Relaxed crystal structures

NiZn5As4 (P-42m), relaxed in r2SCAN:
{"group": "P-42m", "cell": {"a": 5.541, "c": 6.203}, "sites": [["Ni", "1a", 0, 0, 0], ["Zn", "1d", 0.5, 0.5, 0], ["Zn", "2e", 0.5, 0, 0], ["Zn", "2f", 0.5, 0, 0.5], ["As", "4n", 0.2352, 0.2352, 0.2514]]}

Mg4TiGe3As8 (P-4), relaxed in r2SCAN:
{"group": "P-4", "cell": {"a": 5.954, "c": 11.225}, "sites": [["Ti", "1a", 0, 0, 0], ["Ge", "1d", 0.5, 0.5, 0.5], ["Ge", "2g", 0, 0.5, 0.2568], ["Mg", "1b", 0, 0, 0.5], ["Mg", "1c", 0.5, 0.5, 0], ["Mg", "2g", 0, 0.5, 0.7564], ["As", "4h", 0.2176, 0.258, 0.1259], ["As", "4h", 0.7302, 0.7472, 0.6237]]}

TiZnGa14As16 (R3m), relaxed in r2SCAN:
{"group": "R3m", "cell": {"a": 8.029, "c": 39.319}, "sites": [["Ti", "3a", 0, 0, -0.0004], ["Zn", "3a", 0, 0, 0.2493], ["Ga", "3a", 0, 0, 0.4998], ["Ga", "3a", 0, 0, 0.7504], ["Ga", "9b", 0.4964, 0.5036, 0.0003], ["Ga", "9b", 0.5032, 0.4968, 0.2473], ["Ga", "9b", 0.4987, 0.5013, 0.5004], ["Ga", "9b", 0.5021, 0.4979, 0.7506], ["As", "3a", 0, 0, 0.0628], ["As", "3a", 0, 0, 0.3113], ["As", "3a", 0, 0, 0.5625], ["As", "3a", 0, 0, 0.8122], ["As", "9b", 0.5007, 0.4993, 0.0626], ["As", "9b", 0.4987, 0.5013, 0.3115], ["As", "9b", 0.5027, 0.4973, 0.5623], ["As", "9b", 0.4994, 0.5006, 0.8127]]}

ZrZnAl22As24 (P3m1), relaxed in r2SCAN:
{"group": "P3m1", "cell": {"a": 8.054, "c": 19.754}, "sites": [["Zr", "1a", 0, 0, -0.0003], ["Al", "3d", 0.4963, 0.5037, 0.0002], ["Al", "1c", "2/3", "1/3", 0.1681], ["Al", "3d", 0.1698, 0.8302, 0.1692], ["Al", "1b", "1/3", "2/3", 0.3355], ["Al", "3d", 0.833, 0.167, 0.3342], ["Al", "1a", 0, 0, 0.4997], ["Al", "3d", 0.5001, 0.4999, 0.5004], ["Al", "1c", "2/3", "1/3", 0.6643], ["Al", "3d", 0.1658, 0.8342, 0.6665], ["Zn", "1b", "1/3", "2/3", 0.8305], ["Al", "3d", 0.8354, 0.1646, 0.8258], ["As", "1a", 0, 0, 0.1321], ["As", "3d", 0.5007, 0.4993, 0.1252], ["As", "1c", "2/3", "1/3", 0.2921], ["As", "3d", 0.1672, 0.8328, 0.2931], ["As", "1b", "1/3", "2/3", 0.4591], ["As", "3d", 0.8332, 0.1668, 0.4582], ["As", "1a", 0, 0, 0.6233], ["As", "3d", 0.4995, 0.5005, 0.6244], ["As", "1c", "2/3", "1/3", 0.7888], ["As", "3d", 0.1684, 0.8316, 0.7902], ["As", "1b", "1/3", "2/3", 0.9564], ["As", "3d", 0.8261, 0.1739, 0.9537]]}

ScAl19As20 (P-4), relaxed in r2SCAN:
{"group": "P-4", "cell": {"a": 12.746, "c": 5.7}, "sites": [["Sc", "1a", 0, 0, 0], ["Al", "1c", 0.5, 0.5, 0], ["Al", "2g", 0, 0.5, 0.4985], ["Al", "4h", 0.4004, 0.7986, 0.0001], ["Al", "4h", 0.3031, 0.1005, 0.0023], ["Al", "4h", 0.2037, 0.8979, 0.5], ["Al", "4h", 0.4002, 0.3004, 0.5008], ["As", "4h", 0.1582, 0.0525, 0.264], ["As", "4h", 0.5481, 0.8492, 0.2523], ["As", "4h", 0.9492, 0.6487, 0.2462], ["As", "4h", 0.3506, 0.4501, 0.2505], ["As", "4h", 0.7495, 0.2514, 0.2464]]}

ZrZnGa22As24 (I-4m2), relaxed in r2SCAN:
{"group": "I-4m2", "cell": {"a": 8.041, "c": 34.154}, "sites": [["Zr", "2a", 0, 0, 0], ["Zn", "2b", 0, 0, 0.5], ["Ga", "4f", 0, 0.5, 0.0028], ["Ga", "16j", 0.2502, 0.2579, 0.0845], ["Ga", "4e", 0, 0, 0.1674], ["Ga", "4e", 0, 0, 0.3322], ["Ga", "4f", 0, 0.5, 0.167], ["Ga", "4f", 0, 0.5, 0.8331], ["Ga", "8h", 0.2502, 0.7502, 0.25], ["As", "8i", 0.2625, 0, 0.0443], ["As", "8i", 0.2504, 0, 0.2085], ["As", "8i", 0.2482, 0, 0.374], ["As", "8i", 0.246, 0, 0.5416], ["As", "8i", 0.2505, 0, 0.7087], ["As", "8i", 0.2489, 0, 0.8741]]}

CaHfAs2 (R-3m), relaxed in r2SCAN:
{"group": "R-3m", "cell": {"a": 3.941, "c": 20.302}, "sites": [["Ca", "3a", 0, 0, 0], ["Hf", "3b", 0, 0, 0.5], ["As", "6c", 0, 0, 0.2413]]}

ZrZnGa22As24 (Imm2), relaxed in r2SCAN:
{"group": "Imm2", "cell": {"a": 8.047, "b": 8.023, "c": 34.19}, "sites": [["Zr", "2a", 0, 0, -0.0006], ["Ga", "2a", 0, 0, 0.1666], ["Ga", "2a", 0, 0, 0.3321], ["Ga", "2a", 0, 0, 0.5018], ["Ga", "2a", 0, 0, 0.668], ["Ga", "2a", 0, 0, 0.833], ["Zn", "2b", 0, 0.5, 0.0006], ["Ga", "2b", 0, 0.5, 0.1668], ["Ga", "2b", 0, 0.5, 0.3323], ["Ga", "2b", 0, 0.5, 0.4989], ["Ga", "2b", 0, 0.5, 0.6675], ["Ga", "2b", 0, 0.5, 0.8329], ["Ga", "8e", 0.2539, 0.2582, 0.0845], ["Ga", "8e", 0.25, 0.2497, 0.2499], ["Ga", "8e", 0.2533, 0.2504, 0.9153], ["As", "4c", 0.2617, 0, 0.0445], ["As", "4c", 0.2493, 0, 0.2084], ["As", "4c", 0.2478, 0, 0.3737], ["As", "4c", 0.2519, 0, 0.5414], ["As", "4c", 0.251, 0, 0.7086], ["As", "4c", 0.2518, 0, 0.8739], ["As", "4d", 0, 0.2607, 0.9552], ["As", "4d", 0, 0.25, 0.7914], ["As", "4d", 0, 0.249, 0.6267], ["As", "4d", 0, 0.2473, 0.4582], ["As", "4d", 0, 0.2501, 0.291], ["As", "4d", 0, 0.2501, 0.125]]}

ZrZnGa22As24 (P1), relaxed in r2SCAN:
{"group": "P1", "cell": {"a": 8.046, "b": 8.04, "c": 17.975, "alpha": 77.2, "beta": 77.17, "gamma": 90.06}, "sites": [["Zr", "1a", -0.0013, 0.0034, 0.0022], ["Ga", "1a", 0.4969, 0.5009, 0.0017], ["Ga", "1a", 0.4991, -0.0013, -0.0005], ["Ga", "1a", 0.0006, 0.5027, 0.0033], ["Zn", "1a", 0.1639, 0.1672, 0.1693], ["Ga", "1a", 0.6587, 0.1678, 0.1745], ["Ga", "1a", 0.1674, 0.6574, 0.1681], ["Ga", "1a", 0.6618, 0.6577, 0.1711], ["Ga", "1a", 0.8309, 0.835, 0.3337], ["Ga", "1a", 0.3336, 0.835, 0.334], ["Ga", "1a", 0.831, 0.3291, 0.3339], ["Ga", "1a", 0.3322, 0.3278, 0.3357], ["Ga", "1a", 0.0001, -0.0002, 0.4995], ["Ga", "1a", 0.4997, -0.0004, 0.4997], ["Ga", "1a", -0.0001, 0.5003, 0.4995], ["Ga", "1a", 0.4991, 0.4994, 0.5005], ["Ga", "1a", 0.167, 0.1674, 0.6659], ["Ga", "1a", 0.6673, 0.1677, 0.6657], ["Ga", "1a", 0.1674, 0.6673, 0.6656], ["Ga", "1a", 0.6683, 0.6688, 0.664], ["Ga", "1a", 0.8311, 0.8343, 0.8303], ["Ga", "1a", 0.3401, 0.8337, 0.8311], ["Ga", "1a", 0.8299, 0.3372, 0.8311], ["Ga", "1a", 0.3409, 0.3373, 0.831], ["As", "1a", 0.2166, 0.9521, 0.0884], ["As", "1a", 0.6923, 0.9547, 0.0908], ["As", "1a", 0.2087, 0.4532, 0.0844], ["As", "1a", 0.7066, 0.4557, 0.0846], ["As", "1a", 0.8758, 0.1234, 0.2508], ["As", "1a", 0.3679, 0.1244, 0.2521], ["As", "1a", 0.875, 0.6227, 0.2516], ["As", "1a", 0.3715, 0.6198, 0.2534], ["As", "1a", 0.041, 0.7911, 0.4167], ["As", "1a", 0.5406, 0.7892, 0.4178], ["As", "1a", 0.04, 0.2908, 0.4174], ["As", "1a", 0.5409, 0.2912, 0.4182], ["As", "1a", 0.7088, 0.9596, 0.5826], ["As", "1a", 0.2083, 0.9584, 0.5832], ["As", "1a", 0.7088, 0.4582, 0.5828], ["As", "1a", 0.2078, 0.4582, 0.5833], ["As", "1a", 0.8747, 0.6267, 0.7476], ["As", "1a", 0.3787, 0.6269, 0.7477], ["As", "1a", 0.8755, 0.1265, 0.749], ["As", "1a", 0.376, 0.126, 0.7492], ["As", "1a", 0.5442, 0.7907, 0.9162], ["As", "1a", 0.5424, 0.2925, 0.9175], ["As", "1a", 0.0441, 0.7872, 0.9117], ["As", "1a", 0.0454, 0.309, 0.9114]]}
